Relaxed structures: Ca(111) on C-ended MoC(0001) (tungsten carbide structure)

The metal film is strained to fit the substrate, and the learned potential PET-MAD placed it. DFT then relaxed the substrate's upper half and the film's two nearest planes, with the rest of the film rigid.

The interface (39 C, 28 Ca and 39 Mo atoms), relaxed in r2SCAN+rVV10:
106
Lattice="-10.1709 2.5166 0 2.906 -10.0666 0 0 0 29.573" pbc="T T F"
Mo -4.359 -7.55 5.5
Mo -1.453 -7.55 5.5
Mo 1.453 -7.55 5.5
Mo -5.812 -5.033 5.5
Mo -2.906 -5.033 5.5
Mo 0 -5.033 5.5
Mo -7.265 -2.516 5.5
Mo -4.359 -2.516 5.5
Mo -1.453 -2.516 5.5
Mo -8.718 0 5.5
Mo -5.812 0 5.5
Mo -2.906 0 5.5
Mo 0 0 5.5
C -2.906 -8.389 6.826
C 0 -8.389 6.826
C -7.265 -5.872 6.826
C -4.359 -5.872 6.826
C -1.453 -5.872 6.826
C 1.453 -5.872 6.826
C -5.812 -3.356 6.826
C -2.906 -3.356 6.826
C 0 -3.356 6.826
C -7.265 -0.839 6.826
C -4.359 -0.839 6.826
C -1.453 -0.839 6.826
C -8.718 1.678 6.826
Mo -4.359 -7.55 8.279
Mo -1.453 -7.55 8.279
Mo 1.453 -7.55 8.279
Mo -5.812 -5.033 8.279
Mo -2.906 -5.033 8.279
Mo 0 -5.033 8.279
Mo -7.265 -2.517 8.279
Mo -4.359 -2.517 8.279
Mo -1.453 -2.517 8.279
Mo -8.718 0 8.279
Mo -5.812 0 8.279
Mo -2.906 0 8.279
Mo 0 0 8.279
C -2.901 -8.379 9.605
C 0.004 -8.388 9.621
C -7.265 -5.87 9.635
C -4.353 -5.865 9.642
C 1.444 -5.872 9.628
C -5.81 -3.363 9.621
C -0.011 -3.356 9.646
C -7.269 -0.838 9.596
C -4.351 -0.846 9.605
C -1.447 -0.847 9.637
C -8.722 1.682 9.613
C -1.452 -5.863 9.653
C -2.902 -3.361 9.665
Mo 2.894 -10.052 11.123
Mo -4.364 -7.543 11.12
Mo -1.431 -7.534 11.135
Mo 1.469 -7.545 11.133
Mo -7.27 -2.527 11.1
Mo -4.36 -2.534 11.148
Mo -8.736 0.007 11.116
Mo -5.802 0.003 11.074
Mo -2.89 0.004 11.117
Mo -5.825 -5.059 11.15
Mo -2.914 -5.03 11.227
Mo 0.006 -5.037 11.2
Mo -1.457 -2.506 11.204
C -7.234 -0.821 12.141
C -2.892 -8.416 12.165
C 0.013 -8.418 12.25
C -5.874 -3.363 12.232
C -4.372 -0.826 12.179
C -8.713 1.679 12.215
C -7.3 -5.863 12.396
C -4.396 -5.912 12.386
C -1.431 -5.894 12.418
C 1.493 -5.878 12.352
C 0.028 -3.324 12.379
C -1.417 -0.788 12.374
C -2.952 -3.334 12.472
Ca -2.944 -7.141 14.045
Ca -8.259 -1.522 14.024
Ca -4.915 -4.29 14.097
Ca -1.378 -4.14 14.088
Ca -3.106 -1.226 14.055
Ca 0.936 -7.394 14.152
Ca -9.813 2.339 14.151
Ca -5.628 0.151 17.303
Ca 1.211 -9.559 17.544
Ca -4.977 -6.636 17.513
Ca -1.037 -6.282 17.489
Ca -7.289 -3.442 17.472
Ca -3.32 -3.096 17.541
Ca 0.576 -2.686 17.488
Ca -0.839 -8.573 20.675
Ca -7.066 -5.697 20.675
Ca -3.123 -5.337 20.675
Ca 0.821 -4.978 20.675
Ca -5.406 -2.102 20.675
Ca -1.462 -1.742 20.675
Ca -7.689 1.134 20.675
Ca -2.915 -7.614 23.879
Ca 1.029 -7.255 23.879
Ca -5.198 -4.379 23.879
Ca -1.255 -4.019 23.879
Ca -7.482 -1.143 23.879
Ca -3.538 -0.783 23.879
Ca -9.765 2.093 23.879

The strained film alone (28 Ca atoms), relaxed in r2SCAN+rVV10:
28
Lattice="-10.1709 2.5166 0 2.906 -10.0666 0 0 0 29.573" pbc="T T F"
Ca -7.495 -1.111 14.341
Ca -2.925 -7.643 14.357
Ca 1.056 -7.239 14.389
Ca -5.169 -4.373 14.397
Ca -3.527 -0.793 14.36
Ca -9.757 2.105 14.398
Ca -1.26 -4.038 14.459
Ca 1.229 -9.528 17.496
Ca -4.992 -6.65 17.499
Ca -1.05 -6.298 17.501
Ca -7.269 -3.416 17.492
Ca -3.326 -3.054 17.507
Ca 0.613 -2.698 17.494
Ca -5.62 0.179 17.523
Ca -0.839 -8.573 20.675
Ca -7.066 -5.697 20.675
Ca -3.123 -5.337 20.675
Ca 0.821 -4.978 20.675
Ca -5.406 -2.102 20.675
Ca -1.462 -1.742 20.675
Ca -7.689 1.134 20.675
Ca -2.915 -7.614 23.879
Ca 1.029 -7.255 23.879
Ca -5.198 -4.379 23.879
Ca -1.255 -4.019 23.879
Ca -7.482 -1.143 23.879
Ca -3.538 -0.783 23.879
Ca -9.765 2.093 23.879

The substrate's slab alone (39 C and 39 Mo atoms), relaxed in r2SCAN+rVV10:
78
Lattice="-10.1709 2.5166 0 2.906 -10.0666 0 0 0 29.573" pbc="T T F"
Mo -4.359 -7.55 5.5
Mo -1.453 -7.55 5.5
Mo 1.453 -7.55 5.5
Mo -5.812 -5.033 5.5
Mo -2.906 -5.033 5.5
Mo 0 -5.033 5.5
Mo -7.265 -2.516 5.5
Mo -4.359 -2.516 5.5
Mo -1.453 -2.516 5.5
Mo -8.718 0 5.5
Mo -5.812 0 5.5
Mo -2.906 0 5.5
Mo 0 0 5.5
C -2.906 -8.389 6.826
C 0 -8.389 6.826
C -7.265 -5.872 6.826
C -4.359 -5.872 6.826
C -1.453 -5.872 6.826
C 1.453 -5.872 6.826
C -5.812 -3.356 6.826
C -2.906 -3.356 6.826
C 0 -3.356 6.826
C -7.265 -0.839 6.826
C -4.359 -0.839 6.826
C -1.453 -0.839 6.826
C -8.718 1.678 6.826
Mo -4.359 -7.55 8.279
Mo -1.453 -7.55 8.279
Mo 1.453 -7.55 8.279
Mo -5.812 -5.033 8.279
Mo -2.906 -5.033 8.279
Mo 0 -5.033 8.279
Mo -7.265 -2.517 8.279
Mo -4.359 -2.517 8.279
Mo -1.453 -2.517 8.279
Mo -8.718 0 8.279
Mo -5.812 0 8.279
Mo -2.906 0 8.279
Mo 0 0 8.279
C -2.905 -8.389 9.636
C 0.001 -8.389 9.636
C -7.264 -5.872 9.636
C -4.358 -5.872 9.636
C -1.452 -5.872 9.636
C 1.453 -5.872 9.636
C -5.811 -3.356 9.636
C -2.905 -3.356 9.636
C 0 -3.355 9.636
C -7.264 -0.839 9.636
C -4.358 -0.839 9.636
C -1.452 -0.839 9.636
C -8.717 1.678 9.636
Mo -4.358 -7.55 11.149
Mo -1.452 -7.55 11.149
Mo 1.454 -7.55 11.149
Mo -5.811 -5.033 11.149
Mo -2.905 -5.033 11.149
Mo 0.001 -5.033 11.149
Mo -7.264 -2.516 11.149
Mo -4.358 -2.516 11.149
Mo -1.452 -2.516 11.149
Mo -8.717 0 11.149
Mo -5.811 0 11.149
Mo -2.905 0 11.149
Mo 0.001 0 11.149
C -2.905 -8.388 12.23
C 0.001 -8.388 12.23
C -7.264 -5.872 12.23
C -4.358 -5.872 12.23
C -1.452 -5.872 12.23
C 1.454 -5.872 12.23
C -5.811 -3.355 12.23
C -2.905 -3.355 12.23
C 0.001 -3.355 12.23
C -7.264 -0.838 12.23
C -4.358 -0.838 12.23
C -1.452 -0.838 12.23
C -8.717 1.678 12.23

The strained film alone (28 Ca atoms), relaxed in r2SCAN+rVV10:
28
Lattice="-10.1709 2.5166 0 2.906 -10.0666 0 0 0 29.573" pbc="T T F"
Ca -2.656 -7.813 14.556
Ca 1.288 -7.454 14.556
Ca -4.939 -4.577 14.556
Ca -0.995 -4.218 14.556
Ca -7.222 -1.342 14.556
Ca -3.278 -0.982 14.556
Ca -9.506 1.894 14.556
Ca -4.725 -6.864 17.692
Ca -0.782 -6.505 17.692
Ca -7.009 -3.629 17.692
Ca -3.065 -3.269 17.692
Ca -9.292 -0.393 17.692
Ca -5.348 -0.033 17.692
Ca -1.404 0.326 17.692
Ca -0.578 -8.785 20.904
Ca -6.805 -5.909 20.904
Ca -2.861 -5.549 20.904
Ca 1.083 -5.19 20.904
Ca -5.144 -2.314 20.904
Ca -1.2 -1.954 20.904
Ca -7.427 0.922 20.904
Ca -2.653 -7.826 24.107
Ca 1.291 -7.467 24.107
Ca -4.936 -4.591 24.107
Ca -0.993 -4.231 24.107
Ca -7.22 -1.355 24.107
Ca -3.276 -0.995 24.107
Ca -9.503 1.881 24.107
